Relaxed structures from a DFT study of Li on Ru's site at the top of the slip by 1/3[-12-10] on (10-10) in Ru (P63/mmc)

They can include metastable forms and reference structures, such as a clean host or a free molecule. Learned potentials proposed many of the starting structures, and made any amorphous part.

A guest at one site (LiRu143), relaxed in r2SCAN with the slip held:
144
Lattice="5.4086 -8.5252 0 5.4086 8.5252 0 0.2704 0 21.2724" pbc="T T T"
Ru 5.408 -5.329 0.717
Ru 2.704 -1.066 0.714
Ru 5.409 -1.065 0.716
Ru 8.113 -1.064 0.718
Ru 2.704 3.197 0.714
Ru 5.409 3.196 0.716
Ru 8.113 3.196 0.718
Ru 5.408 7.46 0.717
Ru 4.056 -3.197 1.496
Ru 6.76 -3.196 1.496
Ru 1.349 1.066 1.494
Ru 4.059 1.066 1.496
Ru 6.761 1.066 1.499
Ru 9.466 1.066 1.501
Ru 4.056 5.329 1.496
Ru 6.76 5.328 1.496
Ru 4.059 -5.328 3.053
Ru 6.76 -5.327 3.05
Ru 1.352 -1.066 3.05
Ru 4.056 -1.067 3.05
Ru 6.758 -1.065 3.053
Ru 9.468 -1.066 3.053
Ru 4.056 3.198 3.05
Ru 6.758 3.197 3.053
Ru 2.704 -3.193 3.834
Ru 5.408 -3.197 3.837
Ru 8.113 -3.201 3.834
Ru 2.703 1.066 3.829
Ru 8.113 1.066 3.837
Ru 5.408 5.328 3.837
Ru 5.416 -7.46 3.853
Ru 5.403 1.066 3.85
Ru 5.408 -5.33 5.409
Ru 2.703 -1.053 5.405
Ru 5.41 -1.064 5.411
Ru 8.114 -1.078 5.407
Ru 2.703 3.184 5.405
Ru 5.41 3.195 5.411
Ru 8.114 3.209 5.407
Ru 5.408 7.461 5.409
Ru 4.06 -3.195 6.202
Ru 6.758 -3.195 6.199
Ru 1.357 1.066 6.2
Ru 4.056 1.066 6.177
Ru 6.757 1.066 6.213
Ru 9.462 1.066 6.207
Ru 4.06 5.327 6.202
Ru 6.758 5.326 6.199
Ru 4.059 -5.322 7.677
Ru 6.783 -5.298 7.671
Ru 1.375 -1.096 7.671
Ru 4.027 -1.087 7.673
Ru 6.765 -1.072 7.674
Ru 9.468 -1.072 7.677
Ru 4.027 3.219 7.673
Ru 6.765 3.203 7.674
Ru 5.39 -7.46 8.573
Ru 2.704 -3.206 8.572
Ru 5.409 -3.181 8.581
Ru 8.113 -3.187 8.572
Li 2.71 1.066 8.584
Ru 5.417 1.066 8.582
Ru 8.115 1.066 8.558
Ru 5.409 5.312 8.581
Ru 4.327 -5.347 10.231
Ru 7.02 -5.3 10.206
Ru 1.612 -1.094 10.206
Ru 4.339 -1.079 10.23
Ru 7.029 -1.062 10.234
Ru 9.736 -1.047 10.231
Ru 4.339 3.211 10.23
Ru 7.029 3.193 10.234
Ru 5.693 -7.46 11.114
Ru 2.975 -3.203 11.124
Ru 5.674 -3.207 11.125
Ru 8.384 -3.19 11.124
Ru 2.981 1.066 11.098
Ru 5.677 1.066 11.12
Ru 8.375 1.066 11.125
Ru 5.674 5.339 11.125
Ru 5.677 -5.331 12.601
Ru 2.975 -1.075 12.579
Ru 5.682 -1.068 12.597
Ru 8.382 -1.064 12.595
Ru 2.975 3.207 12.579
Ru 5.682 3.199 12.597
Ru 8.382 3.196 12.595
Ru 5.677 7.463 12.601
Ru 4.325 -3.197 13.392
Ru 7.035 -3.201 13.391
Ru 1.628 1.066 13.374
Ru 4.318 1.066 13.371
Ru 7.03 1.066 13.393
Ru 9.735 1.066 13.387
Ru 4.325 5.328 13.392
Ru 7.035 5.332 13.391
Ru 4.327 -5.33 14.961
Ru 7.033 -5.33 14.959
Ru 1.624 -1.064 14.959
Ru 4.325 -1.064 14.958
Ru 7.031 -1.065 14.963
Ru 9.736 -1.064 14.961
Ru 4.325 3.196 14.958
Ru 7.031 3.196 14.963
Ru 5.681 -7.46 15.741
Ru 2.975 -3.196 15.745
Ru 5.679 -3.196 15.744
Ru 8.383 -3.197 15.745
Ru 2.974 1.066 15.744
Ru 5.677 1.066 15.74
Ru 8.383 1.066 15.746
Ru 5.679 5.328 15.744
Ru 5.678 -5.328 17.298
Ru 2.975 -1.066 17.298
Ru 5.68 -1.066 17.297
Ru 8.383 -1.065 17.301
Ru 2.975 3.197 17.298
Ru 5.68 3.197 17.297
Ru 8.383 3.197 17.301
Ru 5.678 7.459 17.298
Ru 4.327 -3.197 18.081
Ru 7.031 -3.197 18.081
Ru 1.622 1.066 18.079
Ru 4.327 1.066 18.079
Ru 7.031 1.066 18.081
Ru 9.736 1.066 18.081
Ru 4.327 5.328 18.081
Ru 7.031 5.328 18.081
Ru 4.328 -5.329 19.646
Ru 7.032 -5.328 19.646
Ru 1.623 -1.065 19.646
Ru 4.326 -1.065 19.646
Ru 7.03 -1.065 19.646
Ru 9.736 -1.065 19.646
Ru 4.326 3.197 19.646
Ru 7.03 3.197 19.646
Ru 5.681 -7.46 20.423
Ru 2.975 -3.197 20.422
Ru 5.679 -3.197 20.422
Ru 8.384 -3.197 20.422
Ru 2.975 1.066 20.421
Ru 5.677 1.066 20.423
Ru 8.383 1.066 20.421
Ru 5.679 5.328 20.422

A guest at one site (LiRu143), relaxed in r2SCAN with the slip held:
144
Lattice="5.4086 -8.5252 0 5.4086 8.5252 0 0.2704 0 21.2724" pbc="T T T"
Ru 5.408 -5.328 0.714
Ru 2.705 -1.067 0.716
Ru 5.408 -1.064 0.715
Ru 8.113 -1.064 0.716
Ru 2.705 3.197 0.715
Ru 5.409 3.197 0.718
Ru 8.112 3.197 0.719
Ru 5.408 7.458 0.715
Ru 4.056 -3.199 1.501
Ru 6.761 -3.197 1.496
Ru 1.352 1.066 1.496
Ru 4.057 1.067 1.501
Ru 6.76 1.067 1.5
Ru 9.465 1.068 1.501
Ru 4.057 5.326 1.501
Ru 6.76 5.327 1.5
Ru 4.069 -5.328 3.07
Ru 6.761 -5.328 3.058
Ru 1.353 -1.064 3.051
Ru 4.056 -1.066 3.054
Ru 6.762 -1.067 3.051
Ru 9.465 -1.065 3.054
Ru 4.042 3.197 3.071
Ru 6.76 3.197 3.05
Ru 5.411 -7.461 3.834
Ru 2.705 -3.197 3.835
Ru 5.411 -3.195 3.834
Ru 8.11 -3.194 3.836
Ru 2.701 1.063 3.836
Ru 5.408 1.066 3.835
Ru 8.114 1.066 3.835
Ru 5.408 5.328 3.835
Ru 5.401 -5.328 5.399
Ru 2.708 -1.07 5.407
Ru 5.406 -1.066 5.402
Ru 8.116 -1.062 5.407
Ru 2.715 3.197 5.39
Ru 5.409 3.197 5.416
Ru 8.107 3.197 5.408
Ru 5.406 7.46 5.402
Ru 4.064 -3.206 6.206
Ru 6.763 -3.185 6.221
Ru 1.355 1.053 6.221
Ru 4.048 1.072 6.204
Ru 6.759 1.061 6.201
Ru 9.473 1.075 6.206
Ru 4.048 5.322 6.204
Ru 6.759 5.333 6.201
Ru 4.059 -5.328 7.682
Li 6.745 -5.328 7.711
Ru 1.353 -1.056 7.675
Ru 4.072 -1.067 7.67
Ru 6.762 -1.075 7.675
Ru 9.481 -1.064 7.67
Ru 4.032 3.197 7.686
Ru 6.764 3.197 7.671
Ru 5.397 -7.495 8.579
Ru 2.701 -3.18 8.559
Ru 5.397 -3.161 8.579
Ru 8.133 -3.124 8.563
Ru 2.724 0.993 8.563
Ru 8.11 1.049 8.559
Ru 5.403 1.066 8.565
Ru 5.403 5.328 8.565
Ru 4.342 -5.328 10.212
Ru 7.035 -5.328 10.229
Ru 1.616 -1.08 10.229
Ru 4.324 -1.074 10.225
Ru 7.025 -1.051 10.229
Ru 9.733 -1.057 10.225
Ru 4.325 3.197 10.227
Ru 7.032 3.197 10.224
Ru 5.682 -7.451 11.116
Ru 2.977 -3.204 11.119
Ru 5.682 -3.206 11.116
Ru 8.381 -3.202 11.11
Ru 2.973 1.07 11.11
Ru 5.676 1.073 11.122
Ru 8.385 1.073 11.119
Ru 5.676 5.321 11.122
Ru 5.68 -5.328 12.592
Ru 2.974 -1.066 12.586
Ru 5.679 -1.066 12.59
Ru 8.383 -1.065 12.586
Ru 2.97 3.197 12.569
Ru 5.682 3.197 12.599
Ru 8.384 3.197 12.594
Ru 5.679 7.46 12.59
Ru 4.327 -3.196 13.387
Ru 7.033 -3.195 13.388
Ru 1.624 1.064 13.388
Ru 4.325 1.066 13.385
Ru 7.032 1.064 13.388
Ru 9.735 1.064 13.387
Ru 4.325 5.328 13.385
Ru 7.032 5.33 13.388
Ru 4.329 -5.328 14.961
Ru 7.031 -5.328 14.96
Ru 1.623 -1.066 14.961
Ru 4.327 -1.065 14.959
Ru 7.031 -1.065 14.961
Ru 9.735 -1.066 14.959
Ru 4.324 3.197 14.959
Ru 7.032 3.197 14.96
Ru 5.68 -7.46 15.744
Ru 2.976 -3.197 15.745
Ru 5.68 -3.196 15.744
Ru 8.382 -3.197 15.744
Ru 2.974 1.066 15.744
Ru 5.678 1.066 15.744
Ru 8.384 1.066 15.745
Ru 5.678 5.327 15.744
Ru 5.679 -5.328 17.297
Ru 2.974 -1.066 17.298
Ru 5.68 -1.065 17.298
Ru 8.383 -1.065 17.298
Ru 2.975 3.197 17.297
Ru 5.679 3.197 17.299
Ru 8.383 3.197 17.3
Ru 5.68 7.459 17.298
Ru 4.326 -3.197 18.081
Ru 7.031 -3.196 18.08
Ru 1.623 1.065 18.08
Ru 4.327 1.066 18.081
Ru 7.031 1.066 18.079
Ru 9.735 1.066 18.081
Ru 4.327 5.328 18.081
Ru 7.031 5.328 18.079
Ru 4.33 -5.328 19.649
Ru 7.031 -5.328 19.647
Ru 1.623 -1.067 19.645
Ru 4.327 -1.066 19.647
Ru 7.031 -1.065 19.645
Ru 9.736 -1.066 19.647
Ru 4.324 3.197 19.649
Ru 7.031 3.197 19.646
Ru 5.68 -7.461 20.421
Ru 2.976 -3.198 20.423
Ru 5.68 -3.196 20.421
Ru 8.382 -3.196 20.421
Ru 2.974 1.065 20.421
Ru 5.678 1.067 20.424
Ru 8.385 1.067 20.423
Ru 5.678 5.327 20.424

A guest at one site (LiRu143), relaxed in r2SCAN with the slip held:
144
Lattice="5.4086 -8.5252 0 5.4086 8.5252 0 0.2704 0 21.2724" pbc="T T T"
Ru 5.409 -5.327 0.718
Ru 2.704 -1.067 0.718
Ru 5.407 -1.065 0.718
Ru 8.115 -1.065 0.719
Ru 2.704 3.198 0.718
Ru 5.407 3.196 0.718
Ru 8.115 3.196 0.719
Ru 5.409 7.459 0.718
Ru 4.056 -3.197 1.496
Ru 6.76 -3.202 1.5
Ru 1.352 1.066 1.498
Ru 4.05 1.066 1.516
Ru 6.761 1.066 1.501
Ru 9.471 1.066 1.516
Ru 4.056 5.328 1.496
Ru 6.76 5.333 1.5
Ru 4.055 -5.326 3.049
Ru 4.059 -1.068 3.05
Ru 9.463 -1.067 3.049
Ru 4.059 3.199 3.05
Ru 6.76 -5.341 3.06
Ru 1.352 -1.053 3.06
Ru 6.761 -1.072 3.052
Ru 6.761 3.203 3.052
Ru 5.399 -7.46 3.827
Ru 2.706 -3.2 3.832
Ru 5.406 -3.194 3.833
Ru 8.115 -3.194 3.832
Ru 2.713 1.066 3.827
Ru 5.405 1.066 3.841
Ru 8.118 1.066 3.841
Ru 5.406 5.325 3.833
Ru 5.411 -5.309 5.411
Ru 2.703 -1.088 5.41
Ru 5.408 -1.071 5.409
Ru 8.112 -1.07 5.408
Ru 2.703 3.219 5.41
Ru 5.408 3.202 5.409
Ru 8.112 3.202 5.408
Ru 5.411 7.441 5.411
Li 1.359 1.066 6.146
Ru 4.054 -3.198 6.203
Ru 6.759 -3.209 6.196
Ru 4.074 1.066 6.207
Ru 6.761 1.066 6.206
Ru 9.449 1.066 6.212
Ru 4.054 5.329 6.203
Ru 6.759 5.34 6.196
Ru 4.062 -5.332 7.67
Ru 6.761 -5.32 7.658
Ru 1.352 -1.074 7.658
Ru 4.048 -1.063 7.669
Ru 6.763 -1.074 7.679
Ru 9.471 -1.062 7.67
Ru 4.048 3.194 7.669
Ru 6.763 3.205 7.679
Ru 5.483 -7.46 8.566
Ru 2.693 -3.19 8.567
Ru 5.406 -3.196 8.559
Ru 8.101 -3.204 8.567
Ru 2.654 1.066 8.552
Ru 5.418 1.066 8.572
Ru 8.107 1.066 8.575
Ru 5.406 5.327 8.559
Ru 7.033 -5.359 10.232
Ru 4.318 -5.302 10.228
Ru 4.332 -1.086 10.231
Ru 7.033 -1.056 10.231
Ru 9.726 -1.092 10.228
Ru 1.624 -1.035 10.232
Ru 4.332 3.217 10.231
Ru 7.033 3.187 10.231
Ru 5.651 -7.46 11.119
Ru 2.968 -3.2 11.121
Ru 5.689 -3.198 11.12
Ru 8.376 -3.194 11.121
Ru 2.997 1.066 11.092
Ru 5.675 1.066 11.124
Ru 8.388 1.066 11.122
Ru 5.689 5.329 11.12
Ru 5.677 -5.329 12.59
Ru 2.977 -1.064 12.585
Ru 5.678 -1.065 12.596
Ru 8.384 -1.065 12.6
Ru 2.977 3.195 12.585
Ru 5.678 3.197 12.596
Ru 8.384 3.197 12.6
Ru 5.677 7.46 12.59
Ru 4.328 -3.197 13.389
Ru 7.032 -3.198 13.391
Ru 1.621 1.066 13.372
Ru 4.328 1.066 13.393
Ru 7.03 1.066 13.39
Ru 9.733 1.066 13.397
Ru 4.328 5.328 13.389
Ru 7.032 5.329 13.391
Ru 4.327 -5.328 14.964
Ru 7.032 -5.329 14.96
Ru 1.623 -1.065 14.96
Ru 4.327 -1.066 14.962
Ru 7.031 -1.067 14.965
Ru 9.735 -1.066 14.964
Ru 4.327 3.197 14.962
Ru 7.031 3.198 14.965
Ru 5.68 -7.46 15.742
Ru 2.975 -3.196 15.746
Ru 5.679 -3.197 15.746
Ru 8.384 -3.198 15.746
Ru 2.974 1.066 15.744
Ru 5.678 1.066 15.745
Ru 8.383 1.066 15.747
Ru 5.679 5.329 15.746
Ru 5.679 -5.329 17.299
Ru 2.975 -1.066 17.299
Ru 5.678 -1.066 17.301
Ru 8.384 -1.066 17.3
Ru 2.975 3.197 17.299
Ru 5.678 3.197 17.301
Ru 8.384 3.197 17.3
Ru 5.679 7.46 17.299
Ru 4.327 -3.197 18.083
Ru 7.031 -3.198 18.08
Ru 1.623 1.066 18.081
Ru 4.325 1.066 18.082
Ru 7.031 1.066 18.083
Ru 9.738 1.066 18.082
Ru 4.327 5.328 18.083
Ru 7.031 5.329 18.08
Ru 4.327 -5.33 19.648
Ru 7.031 -5.328 19.647
Ru 1.623 -1.066 19.647
Ru 4.327 -1.064 19.649
Ru 7.031 -1.066 19.648
Ru 9.736 -1.064 19.648
Ru 4.327 3.196 19.649
Ru 7.031 3.197 19.648
Ru 5.679 -7.46 20.423
Ru 2.975 -3.197 20.421
Ru 5.679 -3.197 20.422
Ru 8.383 -3.197 20.421
Ru 2.975 1.066 20.423
Ru 5.681 1.066 20.423
Ru 8.382 1.066 20.424
Ru 5.679 5.328 20.422

A guest at one site (LiRu143), relaxed in r2SCAN with the slip held:
144
Lattice="5.4086 -8.5252 0 5.4086 8.5252 0 0.2704 0 21.2724" pbc="T T T"
Ru 5.396 -5.328 0.715
Ru 2.704 -1.055 0.716
Ru 5.409 -1.066 0.714
Ru 8.113 -1.076 0.716
Li 2.704 3.197 0.712
Ru 5.421 3.197 0.715
Ru 8.113 3.197 0.717
Ru 5.409 7.459 0.714
Ru 4.054 -3.195 1.497
Ru 6.771 -3.177 1.492
Ru 1.362 1.045 1.492
Ru 4.046 1.045 1.492
Ru 6.764 1.063 1.498
Ru 9.462 1.063 1.497
Ru 4.046 5.349 1.492
Ru 6.764 5.33 1.498
Ru 4.054 -5.328 3.049
Ru 1.352 -1.069 3.05
Ru 4.056 -1.069 3.05
Ru 6.761 -1.062 3.05
Ru 9.465 -1.062 3.05
Ru 6.763 3.197 3.05
Ru 6.759 -5.328 3.053
Ru 4.059 3.197 3.052
Ru 5.406 -7.461 3.833
Ru 2.704 -3.187 3.835
Ru 5.406 -3.196 3.833
Ru 8.113 -3.209 3.822
Ru 2.704 1.077 3.822
Ru 5.411 1.065 3.833
Ru 8.113 1.056 3.835
Ru 5.411 5.329 3.833
Ru 5.418 -5.328 5.387
Ru 2.704 -1.06 5.404
Ru 5.409 -1.066 5.405
Ru 8.113 -1.071 5.404
Ru 2.704 3.197 5.407
Ru 5.399 3.197 5.387
Ru 8.113 3.197 5.401
Ru 5.409 7.459 5.405
Ru 4.059 -3.197 6.201
Ru 6.76 -3.197 6.2
Ru 1.352 1.066 6.2
Ru 4.057 1.066 6.2
Ru 6.759 1.065 6.201
Ru 9.467 1.065 6.201
Ru 4.057 5.328 6.2
Ru 6.759 5.328 6.201
Ru 4.057 -5.328 7.67
Ru 6.76 -5.328 7.673
Ru 1.352 -1.065 7.675
Ru 4.056 -1.065 7.675
Ru 6.761 -1.066 7.675
Ru 9.465 -1.066 7.675
Ru 4.057 3.197 7.673
Ru 6.761 3.197 7.67
Ru 5.408 -7.458 8.562
Ru 2.705 -3.199 8.563
Ru 5.408 -3.199 8.562
Ru 8.113 -3.197 8.565
Ru 2.704 1.066 8.565
Ru 5.409 1.068 8.563
Ru 8.113 1.067 8.563
Ru 5.409 5.325 8.563
Ru 4.327 -5.328 10.23
Ru 7.029 -5.328 10.23
Ru 1.623 -1.065 10.232
Ru 4.328 -1.066 10.231
Ru 7.031 -1.066 10.232
Ru 9.736 -1.065 10.231
Ru 4.328 3.197 10.23
Ru 7.029 3.197 10.23
Ru 5.678 -7.459 11.121
Ru 2.974 -3.197 11.119
Ru 5.678 -3.197 11.121
Ru 8.384 -3.197 11.121
Ru 2.975 1.066 11.121
Ru 5.68 1.066 11.121
Ru 8.383 1.066 11.119
Ru 5.68 5.328 11.121
Ru 5.68 -5.328 12.595
Ru 2.975 -1.065 12.595
Ru 5.679 -1.066 12.596
Ru 8.384 -1.066 12.595
Ru 2.975 3.197 12.594
Ru 5.677 3.197 12.596
Ru 8.383 3.197 12.596
Ru 5.679 7.46 12.596
Ru 4.327 -3.198 13.391
Ru 7.032 -3.196 13.389
Ru 1.623 1.065 13.389
Ru 4.327 1.065 13.39
Ru 7.03 1.066 13.391
Ru 9.736 1.066 13.391
Ru 4.327 5.329 13.39
Ru 7.03 5.328 13.391
Ru 4.326 -5.328 14.965
Ru 7.032 -5.328 14.963
Ru 1.622 -1.067 14.963
Ru 4.327 -1.067 14.963
Ru 7.031 -1.064 14.963
Ru 9.736 -1.064 14.963
Ru 4.325 3.197 14.963
Ru 7.032 3.197 14.964
Ru 5.678 -7.457 15.75
Ru 2.975 -3.199 15.748
Ru 5.678 -3.199 15.75
Ru 8.383 -3.196 15.744
Ru 2.975 1.065 15.744
Ru 5.68 1.068 15.75
Ru 8.383 1.068 15.748
Ru 5.68 5.326 15.75
Ru 5.689 -5.328 17.32
Ru 2.975 -1.064 17.298
Ru 5.679 -1.066 17.301
Ru 8.383 -1.067 17.298
Ru 2.975 3.197 17.301
Ru 5.669 3.197 17.321
Ru 8.383 3.197 17.296
Ru 5.679 7.46 17.301
Ru 4.328 -3.196 18.082
Ru 7.033 -3.195 18.08
Ru 1.624 1.064 18.08
Ru 4.325 1.064 18.08
Ru 7.03 1.065 18.082
Ru 9.737 1.065 18.082
Ru 4.325 5.33 18.08
Ru 7.03 5.329 18.082
Ru 4.325 -5.328 19.648
Ru 7.024 -5.328 19.642
Ru 1.62 -1.071 19.646
Ru 4.329 -1.071 19.646
Ru 7.029 -1.06 19.646
Ru 9.738 -1.06 19.646
Ru 4.334 3.197 19.641
Ru 7.033 3.197 19.647
Ru 5.685 -7.458 20.429
Ru 2.975 -3.193 20.422
Ru 5.685 -3.198 20.429
Ru 8.383 -3.175 20.435
Ru 2.975 1.044 20.435
Ru 5.673 1.067 20.429
Ru 8.383 1.061 20.422
Ru 5.673 5.327 20.429

A guest at one site (LiRu143), relaxed in r2SCAN with the slip held:
144
Lattice="5.4086 -8.5252 0 5.4086 8.5252 0 0.2704 0 21.2724" pbc="T T T"
Ru 5.404 -5.328 0.721
Ru 2.706 -1.068 0.715
Ru 5.408 -1.064 0.715
Ru 8.114 -1.064 0.715
Ru 2.709 3.197 0.72
Ru 5.41 3.197 0.713
Ru 8.112 3.197 0.713
Ru 5.408 7.458 0.715
Ru 4.054 -3.196 1.497
Ru 6.761 -3.208 1.485
Ru 1.352 1.077 1.485
Ru 4.059 1.064 1.497
Ru 6.76 1.056 1.498
Ru 9.463 1.064 1.497
Ru 4.059 5.33 1.497
Ru 6.76 5.338 1.498
Ru 4.065 -5.328 3.031
Ru 1.352 -1.058 3.048
Ru 6.761 -1.073 3.048
Ru 4.047 3.197 3.031
Ru 6.761 3.197 3.049
Ru 6.761 -5.328 3.051
Ru 4.057 -1.066 3.05
Ru 9.465 -1.065 3.05
Ru 5.409 -7.46 3.832
Ru 2.706 -3.197 3.831
Ru 5.409 -3.196 3.832
Ru 8.113 -3.196 3.832
Ru 2.704 1.065 3.832
Ru 5.407 1.066 3.83
Ru 8.115 1.066 3.831
Ru 5.407 5.328 3.83
Ru 5.407 -5.328 5.406
Ru 2.704 -1.066 5.406
Ru 5.409 -1.065 5.406
Ru 8.113 -1.065 5.406
Ru 2.706 3.197 5.406
Ru 5.411 3.197 5.404
Ru 8.11 3.197 5.405
Ru 5.409 7.459 5.406
Ru 4.057 -3.197 6.2
Ru 6.761 -3.197 6.201
Ru 1.352 1.066 6.201
Ru 4.056 1.066 6.2
Ru 6.761 1.065 6.198
Ru 9.465 1.066 6.2
Ru 4.056 5.328 6.2
Ru 6.761 5.328 6.198
Ru 4.056 -5.328 7.674
Ru 6.761 -5.328 7.674
Ru 1.352 -1.065 7.675
Ru 4.056 -1.065 7.675
Ru 6.761 -1.066 7.675
Ru 9.465 -1.066 7.675
Ru 4.057 3.197 7.674
Ru 6.76 3.197 7.674
Ru 5.409 -7.46 8.564
Ru 2.705 -3.197 8.565
Ru 5.409 -3.197 8.564
Ru 8.112 -3.198 8.565
Ru 2.703 1.066 8.565
Ru 5.408 1.066 8.565
Ru 8.113 1.066 8.565
Ru 5.408 5.328 8.565
Ru 4.327 -5.328 10.233
Ru 7.031 -5.328 10.233
Ru 1.622 -1.066 10.232
Ru 4.327 -1.066 10.232
Ru 7.031 -1.065 10.232
Ru 9.735 -1.065 10.232
Ru 4.327 3.197 10.233
Ru 7.031 3.197 10.232
Ru 5.678 -7.46 11.121
Ru 2.975 -3.198 11.122
Ru 5.678 -3.197 11.121
Ru 8.384 -3.197 11.121
Ru 2.976 1.065 11.121
Ru 5.678 1.066 11.122
Ru 8.384 1.066 11.122
Ru 5.678 5.328 11.122
Ru 5.68 -5.328 12.594
Ru 2.975 -1.066 12.594
Ru 5.679 -1.065 12.595
Ru 8.384 -1.065 12.594
Ru 2.973 3.197 12.594
Ru 5.683 3.197 12.596
Ru 8.379 3.197 12.597
Ru 5.679 7.459 12.595
Ru 4.326 -3.199 13.394
Ru 7.031 -3.196 13.388
Ru 1.622 1.065 13.388
Ru 4.327 1.068 13.394
Ru 7.031 1.066 13.392
Ru 9.735 1.068 13.394
Ru 4.327 5.326 13.394
Ru 7.031 5.328 13.392
Ru 4.338 -5.328 14.983
Ru 7.031 -5.328 14.965
Ru 1.623 -1.064 14.961
Ru 4.327 -1.066 14.963
Ru 7.031 -1.067 14.961
Ru 9.735 -1.066 14.963
Ru 4.316 3.197 14.983
Ru 7.031 3.197 14.958
Ru 5.681 -7.462 15.746
Ru 2.975 -3.196 15.747
Ru 5.681 -3.195 15.746
Ru 8.381 -3.194 15.746
Ru 2.973 1.063 15.746
Ru 5.679 1.064 15.747
Ru 8.384 1.065 15.747
Ru 5.679 5.33 15.747
Ru 5.672 -5.328 17.295
Ru 2.978 -1.072 17.299
Ru 5.676 -1.059 17.299
Ru 8.387 -1.059 17.299
Ru 2.981 3.197 17.294
Ru 5.68 3.197 17.3
Ru 8.382 3.197 17.3
Ru 5.676 7.453 17.299
Ru 4.333 -3.198 18.087
Ru 7.031 -3.173 18.091
Ru 1.623 1.041 18.091
Ru 4.321 1.067 18.087
Ru 7.031 1.061 18.082
Ru 9.742 1.067 18.087
Ru 4.321 5.327 18.087
Ru 7.031 5.333 18.082
Ru 4.313 -5.328 19.645
Li 7.032 -5.328 19.64
Ru 1.623 -1.054 19.646
Ru 4.327 -1.066 19.645
Ru 7.031 -1.077 19.646
Ru 9.735 -1.066 19.645
Ru 4.34 3.197 19.645
Ru 7.031 3.197 19.648
Ru 5.688 -7.477 20.418
Ru 2.972 -3.193 20.422
Ru 5.688 -3.179 20.418
Ru 8.374 -3.179 20.418
Ru 2.965 1.047 20.418
Ru 5.682 1.062 20.423
Ru 8.38 1.062 20.422
Ru 5.682 5.332 20.423
